Relaxed structures: Cmcm Pd3S(001) on Fddd TiSi2(010)

5 cells of Pd3S(001) on 5 of TiSi2(010), with [1-10] along [100]; the film is strained by +4.9% and −1.8% in the plane and −3.1% along its normal. The learned potential PET-MAD placed the film on the substrate, for up to three pairs of terminations. DFT then relaxed up to 6 Å on each side of the interface, with the rest of the substrate held and the rest of the film rigid, and the same atoms of each slab alone.

The interface (60 Pd, 20 S, 60 Si and 30 Ti atoms), relaxed in r2SCAN+rVV10:
170
Lattice="4.7772 0 0 -2.3886 21.2704 0 0 0 35.84" pbc="T T F"
Si 3.573 2.115 6.516
Si 1.184 6.37 6.516
Si 3.573 10.623 6.516
Si 1.184 14.878 6.516
Si -1.204 19.132 6.516
Ti 0.005 -0.002 7.05
Ti 2.394 4.252 7.05
Ti 0.005 8.506 7.05
Ti 2.394 12.76 7.05
Ti 0.005 17.014 7.05
Si 1.194 2.13 7.792
Si 3.583 6.384 7.792
Si 1.194 10.638 7.792
Si -1.194 14.892 7.792
Si 1.194 19.146 7.792
Si 2.391 0.001 8.196
Si 0.002 4.255 8.196
Si 2.391 8.509 8.196
Si 0.002 12.763 8.196
Si 2.391 17.017 8.196
Ti 3.581 2.128 9.124
Ti 1.192 6.383 9.124
Ti 3.581 10.636 9.124
Ti 1.192 14.891 9.124
Ti -1.197 19.145 9.124
Si 4.777 0.001 9.806
Si 2.388 4.255 9.806
Si -0.001 8.509 9.806
Si 2.388 12.764 9.806
Si -0.001 17.018 9.806
Si 1.191 2.126 10.364
Si 3.579 6.38 10.364
Si 1.191 10.634 10.364
Si -1.198 14.888 10.364
Si 1.191 19.142 10.364
Ti 2.389 0.001 11.097
Ti 0 4.255 11.097
Ti 2.389 8.509 11.097
Ti 0 12.763 11.097
Ti 2.389 17.017 11.097
Si 3.583 2.127 11.821
Si 1.194 6.381 11.821
Si -1.194 10.635 11.821
Si 1.194 14.889 11.821
Si -1.194 19.143 11.821
Si 0 0 12.443
Si 2.389 4.254 12.443
Si 0 8.508 12.443
Si 2.389 12.762 12.443
Si 0 17.016 12.443
Ti 1.184 2.129 13.21
Ti 3.574 6.38 13.188
Ti 1.186 10.643 13.167
Ti -1.189 14.888 13.219
Ti 1.197 19.144 13.192
Si 2.387 0.002 13.789
Si 2.384 8.517 13.783
Si 2.389 17.015 13.802
Si -0.031 4.248 13.871
Si -0.004 12.76 13.861
Si 3.559 2.118 14.524
Si 1.168 6.376 14.46
Si 3.564 10.635 14.479
Si 1.19 14.874 14.532
Si -1.195 19.128 14.501
Ti 2.349 4.249 15.244
Ti -0.032 8.513 15.271
Ti 2.382 12.751 15.3
Ti -0.008 17.007 15.286
Ti 2.386 21.263 15.253
Si 1.16 10.646 15.916
Si 1.206 19.127 15.944
Si 1.124 2.179 15.994
Si 3.578 6.313 15.974
Si -1.226 14.873 16.116
Si 2.343 8.479 16.213
Si 2.38 16.963 16.237
Si -0.013 21.239 16.216
Si -0.007 12.746 16.361
Si -0.046 4.233 16.531
Ti 1.155 6.421 17.202
Ti 3.532 10.589 17.236
Ti 3.563 2.07 17.372
Ti 1.122 14.898 17.412
Ti -1.171 19.11 17.36
Si 2.222 4.183 17.922
Si 3.885 7.86 17.933
Pd 1.02 0.629 17.981
Si 1.386 20.543 17.97
Pd 1.029 9.325 18.057
Pd 3.259 13.328 18.127
Si -1.009 16.445 18.109
Pd 1.113 17.73 18.052
Si 1.327 11.869 18.19
Pd 0.017 4.221 18.956
Pd 2.894 6.083 19.18
S 4.405 1.958 19.733
Pd -0.46 11.227 19.727
Pd 2.08 2.619 19.782
S 0.436 14.657 19.787
Pd 0.575 7.25 19.878
Pd 2.972 8.733 19.879
Pd 2.544 15.537 19.926
S -1.251 18.992 19.869
Pd 1.003 19.693 20.095
Pd 1.719 12.777 20.39
Pd 0.027 16.933 20.392
Pd -1.397 21.157 20.579
S -0.471 5.475 21.022
S 2.38 10.621 21.006
Pd 1.918 5.042 21.499
Pd -0.739 13.64 21.512
Pd 3.405 0.88 21.562
Pd 0.574 9.402 21.609
Pd 2.447 17.841 21.593
Pd 1.61 14.386 23.04
Pd 1.057 1.507 23.089
Pd 3.426 3.196 23.147
Pd 2.014 7.497 23.1
Pd -0.846 15.981 23.101
Pd 0.103 18.6 23.085
Pd 2.45 20.212 23.131
S -0.442 8.107 23.219
Pd 3.051 10.142 23.218
Pd 0.611 11.792 23.226
S 2.959 12.503 23.22
S 1.431 16.659 23.229
S 0.052 20.89 23.207
S 1.086 3.757 23.265
Pd -0.291 5.792 23.337
Pd 3.561 0.959 24.718
Pd 2.127 5.213 24.718
Pd 0.694 9.467 24.718
Pd -0.739 13.721 24.718
Pd 2.605 17.975 24.718
Pd 1.183 0.267 26.228
S -0.07 2.255 26.213
Pd -0.25 4.521 26.228
S 3.274 6.51 26.213
Pd 3.094 8.775 26.228
S 1.841 10.764 26.213
Pd 1.661 13.03 26.228
S 0.408 15.018 26.213
Pd 0.228 17.284 26.228
S -1.025 19.272 26.213
Pd 2.188 2.895 26.266
Pd 0.755 7.149 26.266
Pd -0.678 11.403 26.266
Pd 2.666 15.657 26.266
Pd 1.233 19.911 26.266
Pd 3.616 1.001 27.777
Pd 2.183 5.255 27.777
Pd 0.75 9.509 27.777
Pd -0.684 13.763 27.777
Pd 2.661 18.017 27.777
Pd 1.278 1.807 29.019
Pd -0.155 6.061 29.019
Pd 3.189 10.315 29.019
Pd 1.755 14.569 29.019
Pd 0.322 18.823 29.019
Pd 3.662 3.409 29.127
Pd 2.229 7.663 29.127
Pd 0.796 11.917 29.127
Pd -0.638 16.171 29.127
Pd -2.071 20.425 29.127
S 1.115 4.046 29.427
S -0.319 8.301 29.427
S 3.026 12.555 29.427
S 1.592 16.809 29.427
S 0.159 21.063 29.427

The strained slab of Cmcm Pd3S(001) alone (60 Pd and 20 S atoms), relaxed in r2SCAN+rVV10:
80
Lattice="4.7772 0 0 -2.3886 21.2704 0 0 0 24" pbc="T T F"
Pd 0.52 5.62 6.749
Pd 1.771 16.663 6.691
S 0.685 14.383 6.968
Pd 2.966 13.64 7.101
S -2.043 18.722 7.071
S 2.899 5.772 7.229
Pd -0.669 9.379 7.19
S 3.571 1.754 7.291
S 1.667 10.069 7.266
Pd 1.61 20.726 7.326
Pd 1.844 7.812 7.731
Pd 0.608 12.172 7.737
Pd -0.714 16.014 7.912
Pd 0.134 18.517 7.871
Pd 1.368 2.133 8.092
Pd 3.915 3.797 8.201
Pd 2.978 11.293 8.806
Pd -0.919 20.794 8.815
Pd -0.571 6.968 8.876
Pd 1.606 15.236 9.014
Pd 1.702 5.049 9.198
Pd 2.505 18.065 9.302
Pd 3.754 1.07 9.476
Pd 0.719 9.639 9.492
Pd -0.716 13.789 9.622
Pd 2.019 7.433 10.762
S -0.383 8.146 10.875
S 1.461 16.685 10.912
Pd 0.107 18.667 10.879
S 0.105 20.94 10.898
Pd 3.431 3.318 10.988
S 0.959 3.906 10.997
Pd 0.66 11.841 11.027
S 2.963 12.322 10.951
Pd -0.857 16.115 10.979
Pd 1.165 1.634 11.06
Pd 2.478 20.267 11.124
Pd 3.011 10.013 11.246
Pd -0.345 5.874 11.348
Pd 1.609 14.418 11.496
Pd 3.505 0.931 12.549
Pd 2.072 5.185 12.549
Pd 0.638 9.439 12.549
Pd -0.795 13.693 12.549
Pd 2.549 17.947 12.549
S -0.125 2.228 14.043
S 3.219 6.482 14.043
S 1.786 10.736 14.043
S 0.353 14.99 14.043
S -1.081 19.244 14.043
Pd 1.127 0.24 14.058
Pd 2.132 2.867 14.097
Pd -0.306 4.494 14.058
Pd 0.699 7.121 14.097
Pd 3.038 8.748 14.058
Pd -0.734 11.375 14.097
Pd 1.605 13.002 14.058
Pd 2.61 15.629 14.097
Pd 0.172 17.256 14.058
Pd 1.177 19.883 14.097
Pd 3.56 0.973 15.607
Pd 2.127 5.227 15.607
Pd 0.694 9.481 15.607
Pd -0.739 13.735 15.607
Pd 2.605 17.989 15.607
Pd 1.222 1.779 16.85
Pd -0.211 6.033 16.85
Pd 3.133 10.287 16.85
Pd 1.7 14.541 16.85
Pd 0.267 18.795 16.85
Pd 3.606 3.381 16.957
Pd 2.173 7.636 16.957
Pd 0.74 11.89 16.957
Pd -0.693 16.144 16.957
Pd -2.126 20.398 16.957
S 1.059 4.019 17.258
S -0.374 8.273 17.258
S 2.97 12.527 17.258
S 1.537 16.781 17.258
S 0.104 21.035 17.258

The interface (60 Pd, 20 S, 60 Si and 30 Ti atoms), relaxed in r2SCAN+rVV10:
170
Lattice="4.7772 0 0 -2.3886 21.2704 0 0 0 38.4" pbc="T T F"
Si 3.573 2.115 7.526
Si 1.184 6.37 7.526
Si 3.573 10.623 7.526
Si 1.184 14.878 7.526
Si -1.204 19.132 7.526
Ti 0.005 -0.002 8.06
Ti 2.394 4.252 8.06
Ti 0.005 8.506 8.06
Ti 2.394 12.76 8.06
Ti 0.005 17.014 8.06
Si 1.194 2.13 8.802
Si 3.583 6.384 8.802
Si 1.194 10.638 8.802
Si -1.194 14.892 8.802
Si 1.194 19.146 8.802
Si 2.391 0.001 9.206
Si 0.002 4.255 9.206
Si 2.391 8.509 9.206
Si 0.002 12.763 9.206
Si 2.391 17.017 9.206
Ti 3.581 2.128 10.134
Ti 1.192 6.383 10.134
Ti 3.581 10.636 10.134
Ti 1.192 14.891 10.134
Ti -1.197 19.145 10.134
Si 4.777 0.001 10.816
Si 2.388 4.255 10.816
Si -0.001 8.509 10.816
Si 2.388 12.764 10.816
Si -0.001 17.018 10.816
Si 1.191 2.126 11.374
Si 3.579 6.38 11.374
Si 1.191 10.634 11.374
Si -1.198 14.888 11.374
Si 1.191 19.142 11.374
Ti 2.389 0.001 12.107
Ti 0 4.255 12.107
Ti 2.389 8.509 12.107
Ti 0 12.763 12.107
Ti 2.389 17.017 12.107
Si 3.583 2.127 12.831
Si 1.194 6.381 12.831
Si -1.194 10.635 12.831
Si 1.194 14.889 12.831
Si -1.194 19.143 12.831
Si 0 0 13.453
Si 2.389 4.254 13.453
Si 0 8.508 13.453
Si 2.389 12.762 13.453
Si 0 17.016 13.453
Ti 1.207 2.121 14.207
Ti 3.578 6.386 14.214
Ti 1.165 10.648 14.201
Ti -1.201 14.898 14.213
Ti 1.205 19.142 14.195
Si 2.366 8.522 14.847
Si 0.015 4.255 14.874
Si -0.018 12.776 14.875
Si 2.391 17.021 14.872
Si 0.012 21.259 14.851
Si 3.608 2.115 15.481
Si 1.187 6.378 15.513
Si 3.535 10.663 15.483
Si 1.182 14.899 15.492
Si -1.174 19.133 15.491
Ti -0.063 8.533 16.196
Ti 2.463 4.247 16.273
Ti 2.347 12.789 16.262
Ti 0 17.021 16.265
Ti -2.357 21.247 16.252
Si 1.113 10.668 16.935
Si -1.211 14.909 16.949
Si 1.232 19.133 16.917
Si 1.25 2.075 16.977
Si 3.533 6.459 16.97
Si 0.194 4.151 17.367
Si 2.242 8.528 17.437
Si 0.062 21.24 17.435
Si -0.087 12.804 17.509
Si 2.367 17.04 17.496
Ti 3.547 2.133 18.228
Ti 3.522 10.658 18.232
Ti 1.217 14.888 18.238
Ti -1.125 19.14 18.238
Ti 1.177 6.311 18.448
Si -0.292 8.416 18.766
Si 3.409 4.831 18.859
Si 2.132 12.631 18.912
Si -0.156 16.904 18.912
Si 0.164 0.149 18.98
Pd 1.962 8.762 19.798
Pd -0.177 12.744 19.944
Pd 0.127 21.188 19.889
Pd 2.342 17.015 19.987
S 0.667 18.862 19.967
S 2.21 2.254 20.249
Pd 3.636 6.77 20.201
S 2.694 14.55 20.186
S 0.015 10.207 20.309
Pd -0.182 3.138 20.402
Pd 2.159 11.3 20.805
Pd -0.023 15.475 20.755
Pd -2.194 19.882 20.792
Pd 2.186 4.503 20.864
S 1.198 6.616 20.856
Pd 1.016 1.073 21.91
Pd -0.188 17.95 21.854
Pd 3.484 9.246 21.96
Pd 1.618 13.657 21.988
Pd -0.187 5.289 22.22
Pd 0.066 20.307 23.326
Pd 1.492 16.085 23.438
S 2.099 8.236 23.509
Pd 0.789 10.204 23.539
Pd 3.076 11.776 23.516
Pd -0.825 14.455 23.481
Pd 2.41 18.712 23.471
S -2.326 20.98 23.468
Pd 3.508 1.617 23.577
Pd 1.135 3.273 23.564
S 3.424 3.891 23.582
S 0.511 12.477 23.568
S -1.011 16.735 23.585
Pd 2.194 5.927 23.677
Pd -0.163 7.6 23.78
Pd 1.192 0.979 25.085
Pd -0.241 5.233 25.085
Pd 3.103 9.487 25.085
Pd 1.67 13.741 25.085
Pd 0.237 17.995 25.085
Pd 3.576 0.277 26.586
S 2.336 2.268 26.596
Pd -0.189 2.901 26.596
Pd 2.143 4.531 26.586
S 0.903 6.522 26.596
Pd 3.155 7.156 26.596
Pd 0.71 8.785 26.586
S -0.53 10.776 26.596
Pd 1.722 11.41 26.596
Pd -0.723 13.039 26.586
S 2.814 15.03 26.596
Pd 0.289 15.664 26.596
Pd 2.621 17.293 26.586
S 1.381 19.284 26.596
Pd -1.144 19.918 26.596
Pd 1.194 0.984 28.116
Pd -0.239 5.238 28.116
Pd 3.105 9.492 28.116
Pd 1.672 13.746 28.116
Pd 0.239 18.001 28.116
Pd 1.224 3.383 29.544
Pd -0.209 7.637 29.544
Pd 3.135 11.891 29.544
Pd 1.701 16.145 29.544
Pd 0.268 20.399 29.544
Pd 3.661 1.764 29.572
Pd 2.228 6.018 29.572
Pd 0.795 10.272 29.572
Pd -0.638 14.526 29.572
Pd -2.071 18.78 29.572
S 3.423 4.004 29.77
S 1.99 8.258 29.77
S 0.556 12.512 29.77
S -0.877 16.766 29.77
S -2.31 21.02 29.77
Pd 1.373 1.096 30.98
Pd -0.06 5.35 30.98
Pd 3.284 9.604 30.98
Pd 1.851 13.858 30.98
Pd 0.418 18.112 30.98

The strained slab of Cmcm Pd3S(001) alone (60 Pd and 20 S atoms), relaxed in r2SCAN+rVV10:
80
Lattice="4.7772 0 0 -2.3886 21.2704 0 0 0 24" pbc="T T F"
S 2.138 2.113 6.638
S 0.705 6.367 6.638
S -0.728 10.621 6.638
S 2.616 14.875 6.638
S 1.183 19.129 6.638
Pd 4.373 2.731 7.036
Pd 2.941 6.985 7.036
Pd 1.507 11.239 7.037
Pd 0.074 15.493 7.035
Pd -1.359 19.748 7.037
Pd 3.441 0.101 7.098
Pd 2.008 4.356 7.097
Pd 0.575 8.61 7.097
Pd -0.859 12.863 7.098
Pd 2.486 17.118 7.097
Pd 1.098 0.908 8.334
Pd -0.335 5.162 8.333
Pd 3.009 9.416 8.333
Pd 1.576 13.671 8.334
Pd 0.143 17.925 8.333
Pd 3.495 1.631 9.817
Pd 1.063 3.269 9.82
Pd 2.062 5.886 9.817
Pd -0.37 7.523 9.82
Pd 0.629 10.14 9.817
Pd 2.974 11.777 9.819
Pd -0.804 14.394 9.817
Pd 1.541 16.031 9.82
Pd 2.54 18.648 9.817
Pd 0.108 20.285 9.819
S 3.373 3.921 9.931
S 1.941 8.175 9.931
S 0.507 12.429 9.931
S -0.926 16.683 9.931
S 2.418 20.937 9.931
Pd 1.168 0.992 11.411
Pd -0.265 5.247 11.411
Pd 3.079 9.501 11.411
Pd 1.646 13.755 11.411
Pd 0.213 18.009 11.411
Pd 3.552 0.291 12.912
S 2.312 2.281 12.922
Pd -0.213 2.915 12.922
Pd 2.119 4.545 12.912
S 0.879 6.536 12.922
Pd 3.131 7.169 12.922
Pd 0.686 8.799 12.912
S -0.554 10.79 12.922
Pd 1.698 11.423 12.922
Pd -0.747 13.053 12.912
S 2.79 15.044 12.922
Pd 0.265 15.678 12.922
Pd 2.597 17.307 12.912
S 1.357 19.298 12.922
Pd -1.168 19.932 12.922
Pd 1.17 0.998 14.442
Pd -0.263 5.252 14.442
Pd 3.081 9.506 14.442
Pd 1.648 13.76 14.442
Pd 0.215 18.014 14.442
Pd 3.637 1.777 15.899
Pd 1.2 3.397 15.87
Pd 2.204 6.032 15.899
Pd -0.233 7.651 15.87
Pd 0.771 10.286 15.899
Pd 3.111 11.905 15.87
Pd -0.662 14.54 15.899
Pd 1.677 16.159 15.87
Pd -2.096 18.794 15.899
Pd 0.244 20.413 15.87
S 3.399 4.018 16.097
S 1.966 8.272 16.097
S 0.532 12.526 16.097
S -0.901 16.78 16.097
S -2.334 21.034 16.097
Pd 1.349 1.109 17.306
Pd -0.084 5.364 17.306
Pd 3.26 9.618 17.306
Pd 1.827 13.872 17.306
Pd 0.394 18.126 17.306
